Relaxed structures: CoTeBr

Sheets with different numbers of (100) layers were taken from layered CoTeBr, stacked as in the bulk. Indices refer to the conventional cell of the ordered crystal (C2/m). On the hexagonal axes of the simpler crystal in which Br and Te aren't told apart, (100) is of the type {0001}. Each sheet stands free in vacuum, and its atoms and in-plane lattice relaxed.

A sheet of CoTeBr (C2/m), 1 layer, relaxed in r2SCAN+rVV10:
6
Lattice="6.4124 0 0 0 3.5823 0 0 0 15.7955" pbc="T T F"
Br 5.414 1.791 6.504
Te 2.214 0 6.587
Co 0.087 0 7.893
Co 3.346 1.791 7.903
Te 1.22 1.791 9.208
Br 4.433 0 9.291

A sheet of CoTeBr (C2/m), 1 layer, relaxed in rVV10:
6
Lattice="6.5328 0 0 0 3.6526 0 0 0 15.7955" pbc="T T F"
Br 5.514 1.826 6.477
Te 2.254 0 6.573
Co 0.103 0 7.902
Co 3.395 1.826 7.893
Te 1.244 1.826 9.223
Br 4.517 0 9.318

A sheet of CoTeBr (C2/m), 2 layers, relaxed in r2SCAN+rVV10:
12
Lattice="6.4275 0 0 0 3.5861 0 0 0 21.6779" pbc="T T F"
Br 5.402 1.793 6.421
Te 2.189 0 6.508
Co 0.06 0 7.815
Co 3.326 1.793 7.82
Te 1.197 1.793 9.125
Br 4.415 0 9.197
Br 2.469 0 12.481
Te 5.687 1.793 12.553
Co 0.396 0 13.863
Co 3.557 1.793 13.858
Te 4.694 0 15.17
Br 1.481 1.793 15.256

A sheet of CoTeBr (C2/m), 2 layers, relaxed in rVV10:
12
Lattice="6.5591 0 0 0 3.6615 0 0 0 21.6779" pbc="T T F"
Br 5.52 1.831 6.452
Te 2.241 0 6.555
Co 0.084 0 7.884
Co 3.387 1.831 7.872
Te 1.228 1.831 9.197
Br 4.519 0 9.273
Br 2.505 0 12.405
Te 5.797 1.831 12.481
Co 0.381 0 13.794
Co 3.637 1.831 13.806
Te 4.784 0 15.123
Br 1.504 1.831 15.226

A sheet of CoTeBr (C2/m), 3 layers, relaxed in r2SCAN+rVV10:
18
Lattice="6.4326 0 0 0 3.5882 0 0 0 27.5604" pbc="T T F"
Te 2.191 0 6.437
Br 5.406 1.794 6.351
Co 0.061 0 7.744
Co 3.329 1.794 7.749
Br 4.418 0 9.124
Te 1.197 1.794 9.053
Br 2.447 0 12.397
Te 5.663 1.794 12.472
Co 0.369 0 13.78
Co 3.532 1.794 13.78
Te 4.671 0 15.088
Br 1.454 1.794 15.164
Br 5.915 1.794 18.436
Te 2.704 0 18.508
Co 0.572 0 19.811
Co 3.84 1.794 19.817
Te 1.71 1.794 21.123
Br 4.927 0 21.209

A sheet of CoTeBr (C2/m), 3 layers, relaxed in rVV10:
18
Lattice="6.5686 0 0 0 3.6653 0 0 0 27.5604" pbc="T T F"
Br 5.52 1.833 6.445
Te 2.236 0 6.547
Co 0.077 0 7.874
Co 3.383 1.833 7.863
Te 1.221 1.833 9.186
Br 4.517 0 9.26
Br 2.493 0 12.377
Te 5.783 1.833 12.46
Co 0.361 0 13.773
Co 3.622 1.833 13.788
Te 4.769 0 15.1
Br 1.49 1.833 15.183
Br 6.035 1.833 18.3
Te 2.762 0 18.374
Co 0.6 0 19.697
Co 3.906 1.833 19.686
Te 1.748 1.833 21.013
Br 5.032 0 21.116

A sheet of CoTeBr (C2/m), 5 layers, relaxed in r2SCAN+rVV10:
30
Lattice="6.4372 0 0 0 3.5898 0 0 0 39.3253" pbc="T T F"
Br 5.386 1.795 6.228
Te 2.169 0 6.314
Co 0.037 0 7.619
Co 3.307 1.795 7.625
Te 1.174 1.795 8.928
Br 4.398 0 8.999
Br 2.43 0 12.268
Te 5.648 1.795 12.344
Co 0.35 0 13.651
Co 3.516 1.795 13.65
Te 4.655 0 14.957
Br 1.436 1.795 15.032
Br 5.896 1.795 18.281
Te 2.677 0 18.356
Co 0.545 0 19.663
Co 3.816 1.795 19.663
Br 4.902 0 21.044
Te 1.684 1.795 20.969
Br 2.925 0 24.293
Te 6.143 1.795 24.368
Co 0.844 0 25.675
Co 4.011 1.795 25.675
Te 5.15 0 26.981
Br 1.931 1.795 27.057
Br 6.4 1.795 30.326
Te 3.186 0 30.398
Co 1.054 0 31.7
Co 4.323 1.795 31.706
Te 2.191 1.795 33.011
Br 5.411 0 33.097

A sheet of CoTeBr (C2/m), 5 layers, relaxed in rVV10:
30
Lattice="6.577 0 0 0 3.6683 0 0 0 39.3253" pbc="T T F"
Br 5.497 1.834 6.435
Te 2.209 0 6.536
Co 0.048 0 7.862
Co 3.357 1.834 7.851
Br 4.494 0 9.246
Te 1.193 1.834 9.173
Br 2.468 0 12.36
Te 5.762 1.834 12.442
Co 0.333 0 13.753
Co 3.599 1.834 13.768
Te 4.747 0 15.079
Br 1.465 1.834 15.161
Te 2.735 0 18.344
Br 6.017 1.834 18.262
Co 0.572 0 19.67
Co 3.883 1.834 19.655
Te 1.72 1.834 20.981
Br 5.015 0 21.063
Br 2.99 0 24.164
Te 6.285 1.834 24.246
Co 0.856 0 25.557
Co 4.122 1.834 25.572
Te 5.27 0 26.883
Br 1.987 1.834 26.966
Br 6.538 1.834 30.079
Te 3.262 0 30.152
Co 1.098 0 31.474
Co 4.407 1.834 31.463
Te 2.246 1.834 32.789
Br 5.535 0 32.891
